Relaxed structures from a DFT study of the etch step CF3I(g) → CF3 (on 2 Mg and 1 O) + I (on 2 Mg) (CF3I breaking its C-I bond) on bare MgO(100)

They can include metastable forms, forms that only their symmetry keeps from distorting, and reference structures, such as a clean host or a free molecule. Many lattices were held, and may come from another functional. Learned potentials proposed many of the starting structures, and made any amorphous part.

A slab (1 C, 3 F, 1 I, 48 Mg and 48 O atoms), relaxed in r2SCAN+rVV10 with the first 32 atoms held:
101
Lattice="11.8655 0 0 0 11.8655 0 0 0 22.5" pbc="T T F"
O 1.464 1.476 6
O 4.431 1.476 6
O 7.397 1.476 6
O 10.364 1.476 6
Mg 2.948 2.96 6.04
Mg 5.915 2.96 6.04
Mg 8.881 2.96 6.04
Mg 11.847 2.96 6.04
O 1.464 4.442 6
O 4.431 4.442 6
O 7.397 4.442 6
O 10.364 4.442 6
Mg 2.948 5.926 6.04
Mg 5.915 5.926 6.04
Mg 8.881 5.926 6.04
Mg 11.847 5.926 6.04
O 1.464 7.408 6
O 4.431 7.408 6
O 7.397 7.408 6
O 10.364 7.408 6
Mg 2.948 8.892 6.04
Mg 5.915 8.892 6.04
Mg 8.881 8.892 6.04
Mg 11.847 8.892 6.04
O 1.464 10.375 6
O 4.431 10.375 6
O 7.397 10.375 6
O 10.364 10.375 6
Mg 2.948 11.859 6.04
Mg 5.915 11.859 6.04
Mg 8.881 11.859 6.04
Mg 11.847 11.859 6.04
Mg 1.464 1.478 8.116
Mg 4.43 1.476 8.116
Mg 7.397 1.477 8.115
Mg 10.364 1.475 8.116
O 2.95 2.96 8.115
O 5.914 2.959 8.115
O 8.88 2.959 8.115
O 11.845 2.96 8.114
Mg 1.465 4.441 8.116
Mg 4.431 4.443 8.115
Mg 7.397 4.441 8.115
Mg 10.364 4.443 8.114
O 2.948 5.927 8.113
O 5.915 5.925 8.115
O 8.88 5.926 8.115
O 11.847 5.927 8.113
Mg 1.465 7.409 8.113
Mg 4.431 7.408 8.114
Mg 7.397 7.41 8.115
Mg 10.363 7.407 8.113
O 2.949 8.891 8.114
O 5.914 8.892 8.115
O 8.881 8.892 8.115
O 11.846 8.891 8.113
Mg 1.464 10.375 8.114
Mg 4.431 10.376 8.114
Mg 7.397 10.375 8.115
Mg 10.364 10.377 8.114
O 2.948 11.857 8.114
O 5.914 11.858 8.115
O 8.88 11.858 8.115
O 11.847 11.857 8.115
O 1.465 1.478 10.218
O 4.43 1.476 10.233
O 7.396 1.475 10.232
O 10.362 1.476 10.229
Mg 2.946 2.961 10.194
Mg 5.915 2.959 10.189
Mg 8.879 2.959 10.188
Mg 11.845 2.963 10.193
O 1.465 4.447 10.223
O 4.431 4.442 10.233
O 7.397 4.443 10.231
O 10.362 4.443 10.23
Mg 2.948 5.925 10.186
Mg 5.913 5.925 10.188
Mg 8.882 5.925 10.188
Mg 11.846 5.924 10.185
O 1.464 7.409 10.232
O 4.431 7.409 10.23
O 7.397 7.408 10.231
O 10.364 7.409 10.231
Mg 2.947 8.891 10.184
Mg 5.915 8.892 10.188
Mg 8.879 8.892 10.188
Mg 11.847 8.889 10.182
O 1.465 10.369 10.23
O 4.43 10.374 10.232
O 7.397 10.375 10.232
O 10.364 10.373 10.233
Mg 2.949 11.859 10.187
Mg 5.913 11.859 10.189
Mg 8.882 11.859 10.189
Mg 11.844 11.859 10.192
F 0.185 2.947 12.722
F 2.346 2.811 12.887
C 1.192 2.414 13.429
I 1.054 0.265 13.453
F 1.125 2.901 14.662

A slab (1 C, 3 F, 1 I, 48 Mg and 48 O atoms), relaxed in r2SCAN+rVV10 with the first 32 atoms held:
101
Lattice="11.8655 0 0 0 11.8655 0 0 0 22.5" pbc="T T F"
O 1.464 1.476 6
O 4.431 1.476 6
O 7.397 1.476 6
O 10.364 1.476 6
Mg 2.948 2.96 6.04
Mg 5.915 2.96 6.04
Mg 8.881 2.96 6.04
Mg 11.847 2.96 6.04
O 1.464 4.442 6
O 4.431 4.442 6
O 7.397 4.442 6
O 10.364 4.442 6
Mg 2.948 5.926 6.04
Mg 5.915 5.926 6.04
Mg 8.881 5.926 6.04
Mg 11.847 5.926 6.04
O 1.464 7.408 6
O 4.431 7.408 6
O 7.397 7.408 6
O 10.364 7.408 6
Mg 2.948 8.892 6.04
Mg 5.915 8.892 6.04
Mg 8.881 8.892 6.04
Mg 11.847 8.892 6.04
O 1.464 10.375 6
O 4.431 10.375 6
O 7.397 10.375 6
O 10.364 10.375 6
Mg 2.948 11.859 6.04
Mg 5.915 11.859 6.04
Mg 8.881 11.859 6.04
Mg 11.847 11.859 6.04
Mg 1.452 1.475 7.994
Mg 4.439 1.473 8.135
Mg 7.418 1.459 8.125
Mg 10.356 1.456 8.143
O 0.017 2.943 8.147
O 5.904 2.959 8.117
O 8.884 2.965 8.111
Mg 1.462 4.443 8.133
Mg 7.402 4.441 8.116
Mg 4.45 4.458 8.11
Mg 10.348 4.453 8.109
O 2.949 5.919 8.116
O 5.915 5.927 8.109
O 8.878 5.925 8.106
O 11.85 5.919 8.113
Mg 1.461 7.413 8.107
Mg 4.437 7.411 8.116
Mg 7.401 7.415 8.11
Mg 10.355 7.414 8.115
O 2.947 8.901 8.121
O 5.909 8.887 8.109
O 8.871 8.877 8.098
O 11.859 8.887 8.104
Mg 1.446 10.379 8.147
Mg 4.449 10.361 8.113
Mg 7.415 10.379 8.128
Mg 10.341 10.373 8.112
O 5.901 11.858 8.116
O 8.882 11.859 8.109
O 0.021 0.024 8.159
O 2.917 0.024 8.162
O 2.923 2.929 8.163
O 10.349 10.298 10.115
O 4.401 1.468 10.231
O 7.387 1.481 10.217
O 10.415 1.516 10.168
Mg 8.865 2.945 10.205
Mg 5.951 2.96 10.195
Mg 3.08 3.077 10.234
Mg 11.719 3.072 10.229
O 1.466 4.412 10.221
O 7.4 4.443 10.221
O 4.466 4.475 10.221
O 10.337 4.478 10.218
Mg 5.931 5.938 10.192
Mg 8.874 5.935 10.192
Mg 11.835 5.95 10.19
Mg 2.953 5.95 10.19
O 1.465 7.406 10.224
O 4.429 7.409 10.225
O 7.396 7.404 10.22
O 10.363 7.396 10.216
Mg 2.947 8.873 10.199
Mg 5.929 8.887 10.196
Mg 8.874 8.894 10.208
Mg 11.825 8.872 10.193
O 4.447 10.35 10.227
O 7.38 10.361 10.209
Mg 3.043 11.751 10.219
Mg 5.95 11.847 10.201
O 1.466 10.409 10.251
Mg 11.675 11.736 10.351
Mg 8.866 11.838 10.395
O 1.495 1.446 10.823
C 1.533 1.807 12.084
F 2.623 2.644 12.327
F 0.444 2.558 12.427
F 1.641 0.809 12.952
I 9.857 11.679 13.111

A slab (1 C, 3 F, 1 I, 48 Mg and 48 O atoms), relaxed in r2SCAN+rVV10 with the first 32 atoms held:
101
Lattice="11.8655 0 0 0 11.8655 0 0 0 22.5" pbc="T T F"
O 1.464 1.476 6
O 4.431 1.476 6
O 7.397 1.476 6
O 10.364 1.476 6
Mg 2.948 2.96 6.04
Mg 5.915 2.96 6.04
Mg 8.881 2.96 6.04
Mg 11.847 2.96 6.04
O 1.464 4.442 6
O 4.431 4.442 6
O 7.397 4.442 6
O 10.364 4.442 6
Mg 2.948 5.926 6.04
Mg 5.915 5.926 6.04
Mg 8.881 5.926 6.04
Mg 11.847 5.926 6.04
O 1.464 7.408 6
O 4.431 7.408 6
O 7.397 7.408 6
O 10.364 7.408 6
Mg 2.948 8.892 6.04
Mg 5.915 8.892 6.04
Mg 8.881 8.892 6.04
Mg 11.847 8.892 6.04
O 1.464 10.375 6
O 4.431 10.375 6
O 7.397 10.375 6
O 10.364 10.375 6
Mg 2.948 11.859 6.04
Mg 5.915 11.859 6.04
Mg 8.881 11.859 6.04
Mg 11.847 11.859 6.04
Mg 1.465 1.478 8.116
Mg 4.431 1.476 8.115
Mg 7.398 1.477 8.115
Mg 10.364 1.476 8.115
O 2.949 2.958 8.115
O 5.915 2.959 8.114
O 8.881 2.959 8.115
O 11.845 2.958 8.114
Mg 1.466 4.44 8.117
Mg 4.43 4.443 8.116
Mg 7.397 4.442 8.115
Mg 10.365 4.443 8.115
O 2.948 5.927 8.116
O 5.915 5.927 8.115
O 8.881 5.925 8.115
O 11.847 5.926 8.115
Mg 1.465 7.409 8.115
Mg 4.431 7.407 8.115
Mg 7.397 7.409 8.115
Mg 10.363 7.408 8.114
O 2.948 8.892 8.114
O 5.914 8.892 8.115
O 8.881 8.892 8.115
O 11.846 8.892 8.114
Mg 1.464 10.375 8.113
Mg 4.432 10.377 8.113
Mg 7.397 10.374 8.115
Mg 10.363 10.376 8.114
O 2.948 11.857 8.113
O 5.915 11.857 8.114
O 8.88 11.858 8.115
O 11.846 11.857 8.114
O 1.463 1.471 10.225
O 4.434 1.473 10.228
O 7.398 1.475 10.231
O 10.363 1.476 10.232
Mg 2.951 2.955 10.196
Mg 5.916 2.959 10.186
Mg 8.88 2.959 10.189
Mg 11.848 2.957 10.19
O 1.463 4.439 10.225
O 4.435 4.442 10.226
O 7.399 4.442 10.231
O 10.365 4.442 10.233
Mg 2.95 5.924 10.196
Mg 5.913 5.924 10.188
Mg 8.882 5.925 10.189
Mg 11.846 5.925 10.188
O 1.463 7.413 10.23
O 4.43 7.411 10.235
O 7.397 7.408 10.232
O 10.364 7.409 10.232
Mg 2.946 8.894 10.182
Mg 5.915 8.892 10.188
Mg 8.879 8.892 10.188
Mg 11.847 8.893 10.186
O 1.464 10.375 10.232
O 4.43 10.374 10.231
O 7.397 10.375 10.231
O 10.363 10.374 10.231
Mg 2.948 11.859 10.185
Mg 5.913 11.859 10.187
Mg 8.881 11.859 10.188
Mg 11.846 11.859 10.186
F 2.898 2.921 12.67
F 0.781 3.198 13.056
C 2.003 3.518 13.474
I 2.289 5.654 13.48
F 2.167 3.026 14.697

A slab (1 C, 3 F, 1 I, 48 Mg and 48 O atoms), relaxed in r2SCAN+rVV10 with the first 32 atoms held:
101
Lattice="11.8655 0 0 0 11.8655 0 0 0 22.5" pbc="T T F"
O 1.464 1.476 6
O 4.431 1.476 6
O 7.397 1.476 6
O 10.364 1.476 6
Mg 2.948 2.96 6.04
Mg 5.915 2.96 6.04
Mg 8.881 2.96 6.04
Mg 11.847 2.96 6.04
O 1.464 4.442 6
O 4.431 4.442 6
O 7.397 4.442 6
O 10.364 4.442 6
Mg 2.948 5.926 6.04
Mg 5.915 5.926 6.04
Mg 8.881 5.926 6.04
Mg 11.847 5.926 6.04
O 1.464 7.408 6
O 4.431 7.408 6
O 7.397 7.408 6
O 10.364 7.408 6
Mg 2.948 8.892 6.04
Mg 5.915 8.892 6.04
Mg 8.881 8.892 6.04
Mg 11.847 8.892 6.04
O 1.464 10.375 6
O 4.431 10.375 6
O 7.397 10.375 6
O 10.364 10.375 6
Mg 2.948 11.859 6.04
Mg 5.915 11.859 6.04
Mg 8.881 11.859 6.04
Mg 11.847 11.859 6.04
Mg 1.465 1.475 8.117
Mg 4.43 1.475 8.116
Mg 7.397 1.477 8.115
Mg 10.364 1.475 8.115
O 2.949 2.96 8.114
O 5.914 2.959 8.115
O 8.881 2.959 8.115
O 11.846 2.96 8.114
Mg 1.465 4.441 8.114
Mg 4.431 4.443 8.114
Mg 7.397 4.442 8.115
Mg 10.364 4.443 8.114
O 2.947 5.925 8.115
O 5.915 5.926 8.115
O 8.88 5.926 8.115
O 11.847 5.925 8.115
Mg 1.465 7.41 8.114
Mg 4.431 7.408 8.114
Mg 7.397 7.41 8.115
Mg 10.364 7.408 8.114
O 2.949 8.891 8.113
O 5.914 8.892 8.115
O 8.881 8.892 8.115
O 11.845 8.891 8.113
Mg 1.464 10.375 8.116
Mg 4.43 10.377 8.115
Mg 7.397 10.375 8.115
Mg 10.364 10.376 8.115
O 2.949 11.858 8.116
O 5.915 11.858 8.115
O 8.88 11.858 8.115
O 11.846 11.858 8.115
O 1.465 1.476 10.226
O 4.432 1.478 10.231
O 7.397 1.476 10.231
O 10.364 1.477 10.232
Mg 2.947 2.959 10.186
Mg 5.915 2.959 10.188
Mg 8.88 2.959 10.188
Mg 11.848 2.959 10.185
O 1.465 4.442 10.232
O 4.431 4.442 10.231
O 7.397 4.443 10.231
O 10.364 4.442 10.231
Mg 2.949 5.926 10.188
Mg 5.913 5.926 10.188
Mg 8.881 5.926 10.188
Mg 11.846 5.925 10.188
O 1.464 7.407 10.231
O 4.431 7.409 10.231
O 7.397 7.408 10.231
O 10.364 7.409 10.231
Mg 2.946 8.892 10.186
Mg 5.915 8.893 10.188
Mg 8.88 8.892 10.188
Mg 11.848 8.893 10.186
O 1.463 10.371 10.223
O 4.431 10.374 10.231
O 7.397 10.376 10.231
O 10.363 10.375 10.232
Mg 2.95 11.856 10.196
Mg 5.913 11.859 10.188
Mg 8.882 11.859 10.188
Mg 11.846 11.857 10.192
F 2.648 11.858 12.744
F 0.487 0.17 12.886
F 1.749 1.869 13.337
C 1.644 0.551 13.432
I 1.731 11.786 15.49

A slab (1 C, 3 F, 1 I, 48 Mg and 48 O atoms), relaxed in r2SCAN+rVV10 with the first 32 atoms held:
101
Lattice="11.8655 0 0 0 11.8655 0 0 0 22.5" pbc="T T F"
O 1.464 1.476 6
O 4.431 1.476 6
O 7.397 1.476 6
O 10.364 1.476 6
Mg 2.948 2.96 6.04
Mg 5.915 2.96 6.04
Mg 8.881 2.96 6.04
Mg 11.847 2.96 6.04
O 1.464 4.442 6
O 4.431 4.442 6
O 7.397 4.442 6
O 10.364 4.442 6
Mg 2.948 5.926 6.04
Mg 5.915 5.926 6.04
Mg 8.881 5.926 6.04
Mg 11.847 5.926 6.04
O 1.464 7.408 6
O 4.431 7.408 6
O 7.397 7.408 6
O 10.364 7.408 6
Mg 2.948 8.892 6.04
Mg 5.915 8.892 6.04
Mg 8.881 8.892 6.04
Mg 11.847 8.892 6.04
O 1.464 10.375 6
O 4.431 10.375 6
O 7.397 10.375 6
O 10.364 10.375 6
Mg 2.948 11.859 6.04
Mg 5.915 11.859 6.04
Mg 8.881 11.859 6.04
Mg 11.847 11.859 6.04
Mg 1.465 1.476 8.117
Mg 4.43 1.475 8.115
Mg 7.397 1.478 8.113
Mg 10.365 1.475 8.115
O 2.948 2.96 8.115
O 5.914 2.96 8.114
O 8.881 2.959 8.115
O 11.846 2.959 8.115
Mg 1.464 4.441 8.115
Mg 4.431 4.443 8.115
Mg 7.397 4.442 8.115
Mg 10.364 4.443 8.115
O 2.947 5.925 8.115
O 5.914 5.925 8.115
O 8.88 5.925 8.115
O 11.847 5.926 8.115
Mg 1.465 7.41 8.115
Mg 4.431 7.408 8.115
Mg 7.397 7.409 8.114
Mg 10.364 7.408 8.114
O 2.949 8.89 8.114
O 5.915 8.891 8.113
O 8.88 8.892 8.114
O 11.845 8.891 8.115
Mg 1.466 10.375 8.116
Mg 4.43 10.376 8.116
Mg 7.397 10.374 8.113
Mg 10.364 10.376 8.114
O 2.949 11.859 8.115
O 5.916 11.859 8.113
O 8.88 11.859 8.113
O 11.846 11.859 8.116
O 1.464 1.477 10.23
O 4.433 1.477 10.23
O 7.397 1.475 10.231
O 10.362 1.476 10.234
Mg 2.947 2.959 10.188
Mg 5.914 2.959 10.188
Mg 8.879 2.959 10.188
Mg 11.849 2.958 10.19
O 1.465 4.443 10.232
O 4.431 4.442 10.231
O 7.397 4.443 10.231
O 10.363 4.442 10.232
Mg 2.948 5.926 10.189
Mg 5.913 5.926 10.188
Mg 8.881 5.926 10.188
Mg 11.846 5.926 10.189
O 1.464 7.408 10.233
O 4.431 7.408 10.232
O 7.397 7.408 10.231
O 10.363 7.409 10.231
Mg 2.949 8.89 10.191
Mg 5.914 8.893 10.186
Mg 8.878 8.891 10.184
Mg 11.848 8.891 10.187
O 1.468 10.373 10.221
O 4.436 10.373 10.224
O 7.398 10.376 10.231
O 10.358 10.374 10.23
Mg 2.952 11.86 10.197
Mg 5.913 11.858 10.185
Mg 8.88 11.859 10.182
Mg 11.847 11.859 10.195
F 2.952 11.659 12.717
F 2.741 9.512 12.958
C 2.383 10.695 13.457
I 0.24 10.913 13.467
F 2.868 10.79 14.69
